Relaxed surfaces of ZrTi3N4 (Pm-3m)

Miller indices refer to the conventional cell with roughly a = 4.4 Å. A slab's termination, or an adsorbate's site, needn't be the most stable one. Unless it was free, the lattice is the bulk crystal's, which may come from another functional.

A (100) slab (12 N, 9 Ti and 3 Zr atoms), relaxed in r2SCAN with the first 8 atoms held:
24
Lattice="4.3435 0 0 0 4.3435 0 0 0 25.8586" pbc="T T F"
N 0 0 11.843
Ti 2.172 0 11.843
Ti 0 2.172 11.843
N 2.172 2.172 11.843
Zr 0 0 14.015
N 2.172 0 14.015
N 0 2.172 14.015
Ti 2.172 2.172 14.015
N 0 0 7.432
N 2.172 2.172 7.523
Ti 2.172 0 7.651
Ti 0 2.172 7.651
Zr 0 0 9.688
N 2.172 0 9.672
N 0 2.172 9.672
Ti 2.172 2.172 9.712
Ti 2.172 0 16.147
Ti 0 2.172 16.147
N 0 0 16.227
N 2.172 2.172 16.16
Ti 2.172 2.172 18.132
Zr 0 0 18.314
N 2.172 0 18.373
N 0 2.172 18.373
